Relaxed crystal structures

EuSbO2I (Cmcm), relaxed in r2SCAN:
{"group": "Cmcm", "cell": {"a": 5.789, "b": 13.607, "c": 5.555}, "sites": [["Eu", "4c", 0, 0.1004, 0.25], ["Sb", "4c", 0, 0.4313, 0.25], ["O", "8e", 0.2768, 0, 0], ["I", "4c", 0, 0.7556, 0.25]]}

EuCO3 (P21/m), relaxed in r2SCAN:
{"group": "P2_1/m", "cell": {"a": 4.3, "b": 5.06, "c": 6.467, "beta": 110.77}, "sites": [["Eu", "2e", 0.3367, 0.25, 0.728], ["C", "2e", 0.256, 0.25, 0.2544], ["O", "2e", 0.4387, 0.25, 0.1334], ["O", "4f", 0.1756, 0.0295, 0.3208]]}

EuH2B2O5 (P31m), relaxed in r2SCAN:
{"group": "P31m", "cell": {"a": 4.566, "c": 4.534}, "sites": [["Eu", "1a", 0, 0, 0.56], ["B", "2b", "1/3", "2/3", 0.1016], ["O", "2b", "1/3", "2/3", 0.4245], ["H", "2b", "1/3", "2/3", 0.6353], ["O", "3c", 0.3993, 0, -0.0088]]}

EuSO4 (I-42m), relaxed in r2SCAN:
{"group": "I-42m", "cell": {"a": 5.127, "c": 6.481}, "sites": [["Eu", "2b", 0, 0, 0.5], ["S", "2a", 0, 0, 0], ["O", "8i", 0.1653, 0.1653, 0.1347]]}

EuMg(CO3)2 (R-3), relaxed in r2SCAN:
{"group": "R-3", "cell": {"a": 4.91, "c": 16.437}, "sites": [["Eu", "3a", 0, 0, 0], ["Mg", "3b", 0, 0, 0.5], ["C", "6c", 0, 0, 0.2398], ["O", "18f", 0.2266, -0.06, 0.2414]]}
